Relaxed structures: amorphous SiO2/HfO2 with an oxide layer of 75% La and 25% Be

Each slab has the added oxide between SiO2 below and HfO2 above. Learned potentials melted, quenched and relaxed it. DFT then relaxed only its middle, for up to 12 steps.

A slab (Be2Hf24La6O107Si24), relaxed in r2SCAN:
163
Lattice="10.5 0 0 0 10.5 0 0 0 29" pbc="T T F"
O 6.974 1.133 5.181
O 1.548 0.157 5.405
O 4.211 0.313 5.362
O 9.504 0.503 5.371
O 8.792 3.213 5.371
Si 8.408 1.641 5.77
O 10.424 8.464 5.899
Si 5.689 0.572 6.032
O 9.564 5.928 6.019
Si 2.854 0.858 6.078
Si 0.152 10.073 6.065
O 3.076 2.492 6.153
Si 8.686 4.574 6.316
O 7.142 5.053 6.298
O 6.045 9.573 6.526
Si 9.586 7.378 6.796
O 4.683 4.481 6.915
O 8.088 7.968 6.896
O 5.433 1.809 7.069
Si 4.251 2.934 7.214
O 8.391 1.663 7.405
Si 5.97 5.375 7.362
O 5.741 6.997 7.441
Si 6.633 8.383 7.439
O 2.651 0.529 7.688
O 0.504 2.255 7.743
O 0.215 10.229 7.7
O 9.149 4.119 7.81
Si 9.465 2.589 8.207
Si 1.196 0.878 8.322
O 10.138 7.206 8.33
O 3.826 2.789 8.754
O 6.43 4.784 8.797
O 6.766 9.087 8.881
O 8.382 5.991 9.749
O 9.419 2.499 9.82
Si 9.597 6.993 9.832
O 0.753 0.64 9.904
Si 6.984 5.346 10.21
Si 7.667 9.333 10.218
O 8.393 0.279 10.284
Si 3.447 3.028 10.303
O 1.929 3.56 10.36
O 9.009 8.415 10.39
Si 9.782 1.092 10.537
O 6.03 6.56 10.775
O 0.2 6.578 10.91
O 3.511 1.543 11.06
O 4.489 3.914 11.14
O 7.319 4.283 11.355
O 6.646 9.06 11.456
Si 6.259 7.571 12.03
O 10.092 1.178 12.111
La 1.04 4.531 12.053
O 2.538 6.496 12.148
La 1.074 8.371 12.29
Si 3.049 1.332 12.602
La 5.94 3.322 12.725
O 2.579 10.292 12.822
O 4.859 7.671 12.903
O 7.42 7.029 12.965
O 2.1 2.559 13.121
Si 3.622 6.621 13.336
O 7.819 1.454 13.397
Si 9.396 1.902 13.423
O 9.591 3.492 13.356
O 4.324 1.508 13.68
O 4.062 5.181 13.923
O 0.213 7.255 14.007
La 8.69 5.848 14.277
O 2.855 7.657 14.372
Be 7.383 0.781 14.711
O 10.084 1.063 14.707
La 4.04 9.686 14.69
O 6.518 10.012 14.927
O 6.841 4.284 15
La 3.089 3.358 15.15
O 1.049 4.554 15.145
Be 1.338 7.787 15.068
O 1.285 9.432 15.211
Si 0.681 0.331 15.67
O 7.663 1.902 15.836
O 1.864 1.435 15.995
O 7.831 7.559 16.006
Si 6.734 3.21 16.164
Si 7.016 8.996 16.181
O 5.368 8.358 16.287
O 5.22 2.632 16.398
Si 0.589 5.457 16.362
O 1.424 6.878 16.401
O 9.499 5.746 16.573
O 8.314 10.007 16.585
O 0.127 0.257 17.264
Hf 8.669 1.229 17.526
O 7.273 3.512 17.695
O 1.061 4.941 17.848
Hf 8.494 7.094 17.943
O 3.46 0.571 17.957
O 3.15 3.09 17.957
O 3.222 8.411 18.045
O 6.915 8.658 18.035
Hf 1.571 1.691 18.112
O 10.24 2.646 18.056
Hf 5.085 7.447 18.076
O 6.721 0.94 18.206
O 10.364 7.913 18.236
Hf 4.93 1.865 18.341
O 3.712 5.932 18.432
O 6.577 6.103 18.482
Hf 1.779 6.981 18.468
O 8.904 5.536 19.253
O 8.802 0.302 19.399
Hf 10.386 4.175 19.492
Hf 3.12 4.374 19.537
Hf 7.146 4.412 19.481
Hf 10.316 9.459 19.532
O 1.466 0.281 19.562
Hf 3.318 9.767 19.552
Hf 6.886 9.921 19.613
O 5.139 3.407 19.792
O 5.028 0.444 19.927
O 5.11 8.367 19.917
O 1.597 2.963 19.968
O 1.56 5.611 20.032
O 8.535 8.329 19.999
O 8.613 3.14 20.066
O 1.649 8.333 20.05
O 3.356 9.474 21.648
O 6.864 9.474 21.65
O 10.358 9.475 21.649
O 3.352 4.227 21.653
O 6.863 4.224 21.656
O 10.36 4.226 21.656
O 3.354 1.697 21.848
O 6.86 1.697 21.845
O 3.358 6.946 21.848
O 6.856 6.945 21.844
O 10.355 6.945 21.849
O 10.356 1.698 21.85
Hf 1.606 2.813 22.139
Hf 5.107 2.811 22.132
Hf 8.608 2.815 22.137
Hf 1.606 8.06 22.13
Hf 5.108 8.061 22.133
Hf 8.607 8.063 22.131
Hf 3.355 0.222 23.235
Hf 6.859 0.226 23.235
Hf 10.356 0.223 23.236
Hf 3.355 5.475 23.24
Hf 6.856 5.477 23.239
Hf 10.356 5.475 23.242
O 1.608 4.179 23.616
O 5.104 4.18 23.604
O 8.611 4.18 23.614
O 1.609 9.426 23.605
O 5.108 9.429 23.603
O 8.61 9.429 23.606
O 1.605 1.368 23.666
O 5.107 1.37 23.657
O 8.606 1.372 23.664
O 1.605 6.622 23.663
O 5.108 6.622 23.666
O 8.603 6.624 23.663

A slab (Be2Hf24La6O107Si24), relaxed in r2SCAN:
163
Lattice="10.5 0 0 0 10.5 0 0 0 29" pbc="T T F"
O 3.003 5.303 5.167
O 2.218 7.992 5.2
O 0.328 6.162 5.4
O 0.389 10.054 5.437
O 3.007 0.001 5.73
O 3.948 2.685 5.721
Si 1.937 6.441 5.705
O 8.006 0.011 5.858
O 5.602 4.932 5.947
O 9.13 8.247 5.926
Si 4.059 4.326 6.013
Si 1.809 9.397 5.962
O 8.254 5.712 6.165
Si 9.46 9.825 6.221
Si 9.542 6.713 6.278
Si 3.913 1.186 6.439
O 5.473 0.71 6.595
Si 6.841 5.403 6.944
Si 6.946 0.243 7.101
O 2.064 6.485 7.33
O 3.537 4.511 7.493
O 1.465 8.93 7.525
O 9.767 10.467 7.711
O 6.519 6.773 7.767
O 10.076 6.903 7.804
O 3.166 1.264 7.885
O 7.048 4.171 7.999
O 6.835 9.361 7.971
O 7.665 1.368 8.052
Si 1.074 7.456 8.165
Si 3.379 2.991 8.469
Si 9.141 1.09 8.727
Si 6.793 7.977 8.826
O 10.055 2.446 8.963
O 4.863 3.011 9.185
O 2.116 3.159 9.436
Si 6.261 3.812 9.421
O 1.489 7.441 9.696
O 8.078 7.908 9.797
O 5.519 7.831 9.852
O 8.895 0.383 10.134
Si 0.609 2.991 10.089
O 6.061 5.283 10.088
O 7.224 3.085 10.534
O 0.053 4.432 10.521
La 8.88 5.788 10.836
Si 5.479 6.587 10.902
Si 1.194 7.969 11.188
O 10.118 8.115 11.242
O 0.637 1.872 11.269
O 3.954 6.286 11.332
Hf 8.591 9.441 11.308
O 2.083 9.236 11.633
O 6.786 9.766 11.984
O 6.497 6.753 12.137
Si 7.375 2.816 12.197
O 1.498 6.703 12.219
O 8.889 2.34 12.497
Si 10.29 1.481 12.625
O 6.248 1.74 12.667
Si 3.091 6.486 12.683
O 4.248 10.418 12.673
O 9.714 10.408 12.753
Si 5.845 0.169 12.942
O 7.238 4.269 12.893
O 9.086 6.619 13.023
Si 2.967 9.476 13.014
O 3.503 7.941 13.343
Be 0.16 6.442 13.595
O 3.214 5.411 13.807
O 0.767 1.746 13.859
Hf 7.434 6.074 13.872
O 0.242 4.913 13.975
O 2.03 9.921 14.242
O 6.175 10.238 14.464
O 0.515 7.547 14.64
Be 1.777 0.899 14.816
O 6.896 7.704 14.898
La 9.873 9.32 15.183
La 2.476 3.732 15.301
O 3.058 1.601 15.4
Si 10.04 4.768 15.412
O 8.52 5.351 15.506
Si 6.076 8.97 15.512
O 9.983 3.19 15.835
O 4.514 8.771 15.84
O 8.487 0.827 15.895
La 2.699 7.341 15.852
O 0.561 0.724 16.192
Si 9.739 1.704 16.349
O 0.694 5.368 16.4
O 3.682 5.284 16.47
O 6.751 9.454 16.89
La 4.129 0.309 17.261
O 2.156 9.386 17.717
O 6.108 1.39 18.047
O 9.503 1.713 17.992
O 5.749 4.093 17.995
O 9.602 9.631 17.955
Hf 7.758 0.241 18.087
O 2.366 1.558 18.142
La 7.694 5.448 18.1
O 9.633 6.99 18.06
O 5.743 6.788 18.155
O 2.505 6.867 18.17
Hf 0.823 0.218 18.428
Hf 0.739 5.696 18.449
Hf 4.194 5.363 18.453
O 2.216 4.32 18.663
O 9.889 4.31 18.739
O 4.335 9.226 19.309
O 7.557 9.26 19.462
Hf 5.915 2.767 19.588
Hf 9.432 8.203 19.612
Hf 2.575 8.254 19.626
Hf 5.914 8.025 19.694
Hf 2.658 2.692 19.765
Hf 9.282 2.776 19.801
O 7.608 3.881 19.847
O 0.786 9.354 19.927
O 7.813 1.347 20.047
O 4.281 3.976 19.984
O 0.685 1.691 20.119
O 7.77 6.837 20.122
O 4.247 1.477 20.158
O 0.708 6.776 20.166
O 4.153 6.773 20.18
O 2.469 2.671 21.817
O 5.966 2.672 21.814
O 9.467 2.673 21.815
O 2.47 7.919 21.801
O 5.973 7.922 21.8
O 9.476 7.919 21.798
O 2.471 0.144 22.005
O 5.97 0.146 22.009
O 9.473 0.145 22.003
O 2.473 5.389 22
O 5.971 5.392 21.993
O 9.472 5.391 21.998
Hf 0.721 1.26 22.297
Hf 4.22 1.261 22.301
Hf 7.722 1.261 22.298
Hf 0.723 6.506 22.281
Hf 4.222 6.508 22.28
Hf 7.722 6.51 22.279
Hf 2.472 3.924 23.399
Hf 5.971 3.928 23.394
Hf 9.47 3.925 23.397
Hf 2.471 9.168 23.389
Hf 5.972 9.17 23.39
Hf 9.473 9.168 23.386
O 0.717 2.626 23.771
O 4.223 2.629 23.774
O 7.719 2.631 23.77
O 0.722 5.069 23.814
O 4.223 5.073 23.815
O 7.718 5.075 23.813
O 0.721 7.87 23.757
O 4.225 7.876 23.752
O 7.724 7.877 23.752
O 0.721 10.313 23.818
O 4.218 10.316 23.824
O 7.724 10.317 23.819

A slab (Be2Hf24La6O107Si24), relaxed in r2SCAN:
163
Lattice="10.5 0 0 0 10.5 0 0 0 28" pbc="T T F"
O 2.867 2.865 5.431
O 5.545 3.432 5.397
O 0.218 3.483 5.392
O 0.972 0.906 5.529
O 7.656 1.917 5.466
O 0.403 8.743 5.586
O 8.999 10.304 5.585
O 10.279 6.094 5.703
O 8.203 4.44 5.802
Si 1.363 2.436 5.919
Si 7.058 3.302 6.014
O 2.228 7.192 6.115
Si 0.024 10.211 6.107
Si 9.795 4.607 6.153
Si 7.805 0.562 6.331
Si 4.264 2.882 6.277
Si 0.621 7.326 6.326
O 6.435 10.212 6.326
O 4.045 9.175 6.576
O 4.459 1.349 6.805
Si 3.308 7.849 7.124
Si 5.028 10.358 7.109
O 4.31 6.599 7.414
O 1.403 2.57 7.541
O 4.238 3.925 7.534
O 6.815 3.069 7.585
O 0.079 10.281 7.744
O 10.083 4.404 7.764
O 8.265 0.832 7.876
O 2.075 5.135 7.946
O 0.199 7.421 7.91
Si 3.682 5.298 8.168
Si 1.043 3.939 8.341
O 2.537 8.238 8.513
O 5.268 10.115 8.688
Si 9.358 0.05 8.797
Si 6.472 3.159 9.183
Si 1.105 7.933 9.162
O 8.528 9.221 9.357
O 6.209 4.735 9.502
O 4.016 5.747 9.702
O 5.429 1.944 9.77
O 1.264 3.62 9.902
O 6.439 7.438 9.922
Si 5.234 0.327 10.099
O 9.88 0.917 10.067
O 0.896 6.661 10.122
O 7.733 2.918 10.15
O 1.167 9.26 10.168
Si 5.565 6.038 10.27
Si 7.386 8.694 10.448
O 3.831 10.307 10.805
O 6.485 10.07 10.878
Si 2.432 9.429 11.242
Si 1.667 3.558 11.476
Si 9.933 1.249 11.651
Si 1.339 6.701 11.674
O 2.583 7.831 11.748
Si 7.702 3.156 11.76
O 5.439 5.973 11.852
O 8.127 8.423 11.858
O 0.502 2.462 12.005
O 1.8 5.151 11.986
O 3.06 3.016 12.069
O 8.822 4.296 12.05
O 8.416 1.716 12.189
O 1.992 10.322 12.476
O 0.154 7.234 12.593
O 6.407 3.318 12.694
O 10.014 0.109 12.775
Be 9.096 7.543 12.948
La 4.245 5.007 13.384
Hf 7.875 10.079 13.383
La 3.707 1.073 13.509
Si 9.057 4.759 13.605
O 6.118 0.844 13.734
O 8.472 6.239 13.711
O 0.116 4.461 14.028
O 3.942 9.344 13.962
O 9.148 8.658 14.129
La 1.123 8.815 14.336
O 6.56 8.803 14.329
O 2.345 6.49 14.476
O 8.389 3.633 14.576
La 0.139 1.948 14.695
Hf 6.865 2.38 14.775
O 8.43 0.784 14.944
Si 5.051 8.709 14.916
O 1.967 0.429 15.23
O 5.145 3.381 15.205
O 2.408 3.532 15.248
O 4.776 7.131 15.218
Hf 1.268 5.194 15.501
Be 3.269 7.038 15.768
La 7.995 7.474 15.833
O 10.166 6.288 16.157
O 2.456 8.334 16.326
O 4.9 9.539 16.388
O 3.14 5.616 16.72
O 9.898 9.273 16.661
O 10.125 1.781 16.825
O 7.169 2.041 16.829
Hf 3.907 3.585 16.82
Hf 3.024 10.214 16.939
O 7.308 9.33 17.017
Hf 8.543 0.355 17.094
O 3.288 1.797 17.133
O 7.837 5.447 17.121
O 0.864 4.423 17.566
Hf 9.71 5.547 17.966
O 5.676 3.985 18.171
O 6.037 7.338 18.207
O 1.552 10.303 18.299
Hf 0.176 8.953 18.43
Hf 5.767 9.348 18.384
La 1.14 2.153 18.473
O 0.756 6.977 18.503
Hf 2.398 5.813 18.606
Hf 6.857 2.458 18.745
O 6.87 0.493 18.843
Hf 6.766 5.717 18.756
O 4.081 10.374 18.772
O 9.43 0.089 18.937
O 3.141 3.881 18.882
O 8.526 3.757 18.98
O 8.708 7.03 18.975
O 3.596 7.21 19.05
O 5.18 1.986 20.563
O 10.431 1.987 20.565
O 5.183 5.489 20.566
O 10.433 5.488 20.566
O 5.183 8.987 20.566
O 10.432 8.987 20.565
O 2.654 1.985 20.76
O 7.904 1.985 20.759
O 2.653 5.483 20.761
O 7.905 5.484 20.761
O 2.655 8.982 20.761
O 7.904 8.984 20.761
Hf 3.767 0.234 21.048
Hf 9.018 0.234 21.048
Hf 3.768 3.734 21.049
Hf 9.019 3.733 21.049
Hf 9.018 7.235 21.049
Hf 3.769 7.234 21.05
Hf 1.182 1.983 22.149
Hf 6.431 1.983 22.149
Hf 6.432 8.982 22.149
Hf 1.182 5.482 22.151
Hf 6.433 5.482 22.151
Hf 1.183 8.981 22.151
O 5.135 0.238 22.522
O 10.386 0.236 22.522
O 5.136 3.736 22.521
O 10.386 3.736 22.523
O 5.135 7.237 22.524
O 10.385 7.238 22.525
O 2.328 0.232 22.571
O 7.577 0.232 22.572
O 2.328 3.733 22.575
O 7.578 3.732 22.573
O 2.327 7.23 22.573
O 7.577 7.232 22.573

A slab (Be2Hf24La6O107Si24), relaxed in r2SCAN:
163
Lattice="10.5 0 0 0 10.5 0 0 0 29" pbc="T T F"
O 1.528 5.65 5.278
O 10.086 7.745 5.377
O 4.692 8.739 5.419
O 2.846 0.21 5.527
O 2.357 2.89 5.479
O 7.409 8.107 5.466
O 0.362 1.265 5.553
O 3.949 4.829 5.903
O 2.122 8.178 5.898
O 8.904 10.155 5.947
Si 1.901 1.433 6.041
Si 2.369 4.428 6.033
Si 0.961 7.053 5.96
Si 8.849 8.543 6.099
Si 3.306 9.261 6.125
O 8.444 2.309 6.179
O 6.804 4.389 6.192
Si 5.981 8.136 6.229
Si 9.491 1.085 6.399
Si 5.364 5.053 6.673
O 5.612 6.641 6.713
Si 8.04 3.655 7.002
O 9.398 4.539 7.254
O 1.598 4.3 7.489
O 0.579 6.617 7.477
O 6.166 9.104 7.537
O 1.927 1.31 7.674
O 8.875 8.168 7.673
O 3.611 9.394 7.725
O 9.86 1.13 7.986
Si 0.256 5.11 7.992
O 5.057 4.369 8.104
O 7.438 3.297 8.479
Si 4.966 9.235 8.616
Si 0.757 1.27 8.79
Si 6.069 3.798 9.205
Si 8.751 8.094 9.288
O 5.092 0.042 9.546
O 0.528 5.015 9.588
O 4.819 7.959 9.601
O 8.231 6.614 9.665
O 1.06 10.444 9.658
O 0.643 2.463 9.84
O 5.24 2.676 9.999
O 10.19 8.229 9.996
O 7.813 9.216 10.048
O 2.269 8.182 10.214
O 6.35 4.99 10.261
Si 0.962 9.072 10.463
O 2.794 3.602 10.643
Si 1.138 3.83 10.57
Si 7.814 5.474 10.743
Si 3.735 7.931 10.826
O 8.809 4.274 10.987
Si 4.948 0.102 11.135
Si 4.147 2.937 11.187
Si 7.79 9.697 11.624
O 4.009 1.324 11.691
O 3.85 6.684 11.748
O 4.107 9.324 11.716
O 6.436 0.167 11.806
O 9.058 0.151 11.981
O 0.682 4.093 12.073
O 0.884 9.392 12.076
O 7.637 6.017 12.296
O 4.922 3.583 12.42
O 7.808 8.504 12.657
Hf 9.442 4.598 12.967
Be 8.495 7.19 12.971
Si 10.284 10.273 12.993
La 5.248 5.809 13.241
O 0.612 1.128 13.377
La 2.711 0.012 13.73
O 9.694 6.522 13.656
La 6.233 2.113 13.81
O 8.158 3.297 13.793
O 3.13 4.979 14.11
O 10.089 9.538 14.396
O 4.813 10.483 14.65
O 10.45 4.187 14.737
O 7.84 0.72 14.822
O 3.682 2.2 14.776
O 5.386 7.209 14.927
Si 3.6 3.807 15.124
La 9.89 2.026 15.249
La 1.194 5.968 15.206
O 2.733 9.002 15.437
O 5.169 4.166 15.554
Hf 4.83 8.785 15.806
Be 4.391 1.145 15.883
Si 7.044 0.465 16.206
O 2.406 3.936 16.215
O 5.868 1.562 16.281
O 6.713 9.393 16.398
La 9.366 9.061 16.63
O 0.82 7.815 17.044
O 3.57 0.579 17.137
O 0.557 0.089 17.325
O 8.202 0.713 17.316
O 10.39 2.703 17.375
O 7.596 5.639 17.488
Hf 5.798 4.511 17.582
O 4.08 8.442 17.612
Hf 2.218 9.345 17.562
O 0.548 5.264 17.688
O 4.03 5.691 17.654
O 7.3 3.171 18.072
Hf 9.175 4.147 18.167
Hf 2.523 4.247 18.169
O 4.393 3.188 18.291
O 9.203 7.883 18.691
Hf 0.399 1.403 18.98
Hf 3.898 1.366 19.008
Hf 0.517 6.862 18.991
Hf 4.13 7.083 19.135
Hf 7.681 1.465 19.17
O 2.087 2.606 19.164
Hf 7.497 6.869 19.174
O 2.191 8.022 19.186
O 5.932 7.985 19.267
O 2.26 0.128 19.439
O 5.787 0.689 19.462
O 5.834 5.414 19.512
O 9.28 0.223 19.606
O 9.314 2.766 19.584
O 9.287 5.513 19.629
O 2.274 5.56 19.637
O 0.526 1.413 21.228
O 4.027 1.412 21.23
O 7.53 1.415 21.229
O 0.529 6.662 21.227
O 4.028 6.662 21.225
O 7.528 6.664 21.227
O 0.532 4.136 21.424
O 4.03 4.135 21.424
O 7.53 4.137 21.423
O 0.534 9.387 21.425
O 4.03 9.385 21.425
O 7.53 9.387 21.424
Hf 2.283 0.001 21.715
Hf 5.78 0.001 21.714
Hf 9.282 0.001 21.712
Hf 2.281 5.25 21.712
Hf 5.78 5.251 21.711
Hf 9.281 5.251 21.71
Hf 0.531 2.664 22.813
Hf 4.031 2.665 22.814
Hf 7.531 2.665 22.812
Hf 0.532 7.914 22.812
Hf 4.03 7.913 22.812
Hf 7.529 7.915 22.811
O 2.278 1.373 23.184
O 5.78 1.372 23.184
O 9.281 1.369 23.185
O 2.281 3.813 23.241
O 5.781 3.813 23.239
O 9.281 3.81 23.235
O 2.283 6.622 23.181
O 5.779 6.621 23.182
O 9.279 6.619 23.182
O 2.281 9.062 23.244
O 5.78 9.062 23.24
O 9.281 9.059 23.235

A slab (Be2Hf24La6O107Si24), relaxed in r2SCAN:
163
Lattice="10.5 0 0 0 10.5 0 0 0 29" pbc="T T F"
O 2.196 9.582 5.18
O 3.457 1.497 5.319
O 4.907 9.695 5.338
O 2.229 6.995 5.465
O 3.56 4.339 5.562
O 10.252 8.343 5.695
Si 3.481 10.419 5.75
Si 1.383 8.343 5.899
O 7.583 8.795 5.95
Si 3.714 2.834 6.249
Si 2.72 5.62 6.229
Si 6.082 9.27 6.415
O 9.355 0.16 6.535
O 10.402 2.577 6.46
O 1.267 4.969 6.549
Si 9.071 9.065 6.606
O 5.261 2.635 6.769
O 6.335 0.138 7.23
Si 0.986 3.529 7.223
Si 9.438 1.567 7.316
O 2.467 2.821 7.346
O 5.471 8.047 7.278
O 3.37 10.364 7.39
O 7.912 2.169 7.468
O 3.667 6.087 7.475
O 1.453 8.596 7.505
Si 6.341 1.71 7.585
O 9.073 8.654 8.194
Si 4.519 7.212 8.287
Si 2.511 9.425 8.408
O 0.241 3.894 8.597
O 10.253 1.353 8.71
O 9.43 6.233 8.935
O 3.45 8.221 8.998
O 5.921 1.592 9.118
O 5.412 6.493 9.413
Si 9.006 7.697 9.446
Si 10.04 4.91 9.646
O 1.804 10.29 9.57
Si 0.615 0.869 10.028
O 7.535 7.888 10.044
O 3.774 2.31 10.363
Si 5.365 2.353 10.392
O 6.104 3.787 10.368
O 8.783 4.153 10.356
O 10.119 8.037 10.558
Si 6.291 7.073 10.677
O 1.318 2.116 10.789
O 0.544 5.541 10.771
O 10.29 0.12 11.189
Si 7.393 4.334 11.173
O 7.013 5.859 11.511
Si 0.325 6.977 11.541
O 5.354 8.001 11.549
Si 2.732 2.213 11.629
O 5.789 1.584 11.752
O 1.666 7.623 12.184
O 8.152 0.814 12.324
La 3.6 9.071 12.255
O 2.898 3.613 12.411
O 7.553 3.435 12.532
O 2.98 0.908 12.582
Si 9.611 0.196 12.669
Si 7.046 1.884 12.712
O 9.93 6.704 12.894
O 9.441 9.258 13.416
O 10.342 1.122 13.783
Si 3.338 4.273 13.877
O 2.67 5.753 13.884
Be 8.86 7.764 13.858
O 7.233 7.629 14.012
O 6.558 1.706 14.222
O 4.918 4.345 14.169
Hf 1.096 6.971 14.22
O 4.897 9.366 14.173
Si 6.175 8.578 14.835
O 2.621 3.164 14.885
La 0.188 3.226 15.14
La 6.672 5.362 15.223
O 1.632 8.628 15.158
La 3.305 0.917 15.294
O 9.583 7.421 15.306
O 7.154 9.828 15.416
O 8.842 4.71 15.498
Si 6.906 0.935 15.598
O 0.815 5.57 15.63
La 10.079 9.916 15.699
O 5.595 7.519 15.946
Be 9.787 5.896 16.013
O 8.344 1.504 16.133
O 1.183 1.279 16.31
O 5.56 1.234 16.445
La 1.705 7.171 17.5
O 10.442 3.363 17.749
O 3.687 5.925 17.677
O 9.935 6.01 17.696
O 3.351 0.803 17.783
O 6.752 3.425 17.843
O 6.984 6.077 17.77
O 3.588 8.617 17.798
O 10.168 8.688 17.836
Hf 8.574 2.316 18.047
Hf 5.158 7.311 18.036
O 6.917 8.614 18.013
O 3.362 3.215 18.082
Hf 1.6 1.977 18.27
Hf 5.11 2.022 18.336
Hf 8.548 7.336 18.361
O 9.979 0.909 18.482
O 7.21 1.029 18.702
Hf 10.378 4.726 19.387
Hf 3.42 4.761 19.378
Hf 6.846 4.758 19.438
O 1.614 5.751 19.377
Hf 3.353 9.852 19.367
Hf 0.02 9.789 19.512
Hf 6.707 9.842 19.545
O 5.183 5.898 19.649
O 1.676 0.541 19.655
O 4.997 0.551 19.698
O 8.631 3.376 19.829
O 8.597 5.974 19.837
O 1.639 8.553 19.839
O 1.473 3.293 19.914
O 5.182 3.358 19.936
O 5.085 8.534 19.888
O 8.623 8.812 19.934
O 3.36 4.5 21.59
O 6.862 4.502 21.589
O 10.361 4.501 21.588
O 3.357 9.748 21.57
O 6.859 9.749 21.572
O 10.36 9.749 21.57
O 3.365 1.976 21.779
O 6.864 1.978 21.78
O 10.362 1.978 21.779
O 3.362 7.223 21.773
O 6.861 7.223 21.772
O 10.361 7.223 21.771
Hf 1.614 3.092 22.075
Hf 5.113 3.092 22.076
Hf 8.612 3.094 22.075
Hf 1.611 8.341 22.055
Hf 5.112 8.34 22.055
Hf 8.612 8.339 22.055
Hf 3.363 0.502 23.158
Hf 6.863 0.503 23.159
Hf 10.363 0.503 23.158
Hf 3.361 5.76 23.169
Hf 6.861 5.76 23.169
Hf 10.361 5.759 23.168
O 1.609 4.468 23.544
O 5.111 4.468 23.543
O 8.61 4.468 23.544
O 1.613 9.715 23.523
O 5.11 9.714 23.522
O 8.614 9.712 23.523
O 1.613 1.653 23.594
O 5.115 1.652 23.597
O 8.613 1.652 23.597
O 1.61 6.909 23.588
O 5.111 6.91 23.59
O 8.611 6.909 23.59

A slab (Be2Hf24La6O107Si24), relaxed in r2SCAN:
163
Lattice="10.5 0 0 0 10.5 0 0 0 29" pbc="T T F"
O 2.8 1.732 5.194
O 3.78 4.45 5.288
O 2.109 9.531 5.427
O 5.702 6.305 5.543
O 2.849 6.98 5.62
Si 4.111 5.93 5.939
Si 3.501 2.99 5.977
O 8.087 7.658 6.013
Si 2.239 0.499 6.125
O 0.204 7.961 6.325
Si 1.842 8.138 6.269
O 8.111 5.045 6.415
Si 7.133 6.383 6.415
O 4.866 2.257 6.467
O 9.102 10.183 6.53
O 0.777 1.049 6.552
O 8.94 2.442 6.84
Si 9.228 8.556 6.782
Si 9.775 1.052 7.139
O 2.535 3.349 7.242
O 3.264 0.193 7.407
Si 8.142 3.76 7.441
O 4.159 5.885 7.562
O 6.579 3.515 7.718
O 2.259 8.384 7.838
Si 5.511 2.351 7.941
O 6.653 6.576 7.957
O 4.837 8.443 7.971
Si 3.508 9.333 8.3
Si 5.133 6.892 8.406
O 8.918 8.432 8.373
O 6.283 1.079 8.587
O 9.939 0.973 8.759
Si 2.794 3.078 8.811
O 4.367 2.756 9.01
O 8.663 4.085 8.951
O 1.843 1.936 9.296
O 2.67 4.45 9.739
O 3.237 9.739 9.837
Si 0.434 1.501 9.894
O 4.868 6.363 9.893
Si 8.424 8.492 9.943
O 7.291 9.687 9.987
Si 6.81 0.702 10.089
O 8.051 1.737 10.301
Si 8.689 3.207 10.315
O 10.297 2.853 10.58
Si 3.746 5.447 10.607
O 7.672 7.186 10.638
O 0.853 0.383 10.947
O 9.611 8.888 10.904
O 2.651 6.516 11.166
Si 2.363 10.171 11.167
O 5.883 0.926 11.382
O 8.027 4.02 11.507
O 4.224 4.548 11.828
O 1.849 8.846 11.924
O 3.177 0.693 12.034
La 1.441 4.363 12.229
Si 7.608 7.023 12.289
Si 2.703 7.577 12.456
La 9.327 10.128 12.749
O 8.892 6.058 12.764
Si 6.02 1.202 13.016
Si 8.601 4.453 12.987
O 6.308 6.265 12.962
O 7.636 8.487 12.973
O 4.087 7.97 13.072
O 9.93 3.604 13.256
O 7.566 1.131 13.435
O 1.768 2.53 13.439
O 5.134 2.549 13.399
O 1.696 6.73 13.435
Hf 5.335 4.584 13.684
O 5.108 0.154 13.894
Hf 3.193 1.231 13.988
O 7.502 4.204 14.121
O 3.619 5.355 14.422
Be 0.589 3.164 14.461
O 1.135 4.615 14.717
La 5.729 8.536 14.67
O 2.164 10.228 14.719
Si 2.125 5.853 14.801
O 9.198 9.933 15.026
O 0.127 2.282 15.633
O 5.604 4.226 15.7
O 3.207 2.164 15.921
O 8.165 7.615 15.852
O 1.687 6.823 15.979
O 3.949 8.029 16.075
Si 9.128 8.849 16.237
Hf 2.173 8.914 16.212
La 8.378 1.399 16.253
La 7.899 5.372 16.328
O 6.15 1.324 16.679
O 0.17 8.531 16.653
Hf 4.91 2.765 16.779
Hf 1.345 1.738 17.116
O 8.526 9.774 17.445
O 2.397 0.055 17.479
O 9.988 5.301 17.462
O 5.845 8.791 17.54
O 2.918 5.693 17.824
O 6.103 6.017 17.772
O 10.072 1.331 18.041
Hf 0.892 6.643 17.983
Hf 4.49 7.299 18.017
O 7.615 3.668 18.092
O 2.412 8.166 18.26
O 1.694 3.087 18.488
O 4.707 3.45 18.663
O 10.114 7.824 19.073
La 9.802 3.719 19.198
Hf 2.942 4.472 19.319
Hf 6.322 4.738 19.272
Hf 6.284 9.648 19.286
Hf 9.573 9.912 19.277
Hf 2.911 9.816 19.407
Be 8.737 7.257 19.582
O 1.107 5.513 19.746
O 4.55 8.445 19.66
O 7.851 8.47 19.704
O 4.529 0.472 19.756
O 7.949 0.531 19.818
O 8.099 5.788 19.817
O 1.018 0.074 19.86
O 4.548 5.736 19.859
O 2.758 4.465 21.473
O 6.258 4.464 21.475
O 9.757 4.466 21.477
O 2.758 9.713 21.474
O 6.257 9.714 21.474
O 9.756 9.715 21.473
O 2.758 1.741 21.669
O 6.258 1.742 21.671
O 9.758 1.742 21.67
O 2.758 6.992 21.671
O 6.259 6.991 21.671
O 9.759 6.993 21.667
Hf 1.007 0.629 21.956
Hf 4.508 0.628 21.958
Hf 8.007 0.63 21.958
Hf 1.007 5.879 21.959
Hf 4.508 5.879 21.959
Hf 8.008 5.879 21.958
Hf 2.758 3.215 23.057
Hf 6.258 3.216 23.059
Hf 9.758 3.215 23.059
Hf 2.758 8.465 23.058
Hf 6.259 8.464 23.058
Hf 9.758 8.464 23.056
O 1.011 4.509 23.431
O 4.504 4.51 23.431
O 8.005 4.511 23.433
O 1.006 9.759 23.429
O 4.507 9.759 23.431
O 8.007 9.759 23.431
O 1.007 2.068 23.481
O 4.508 2.069 23.483
O 8.008 2.07 23.483
O 1.007 7.319 23.483
O 4.509 7.319 23.483
O 8.01 7.318 23.483
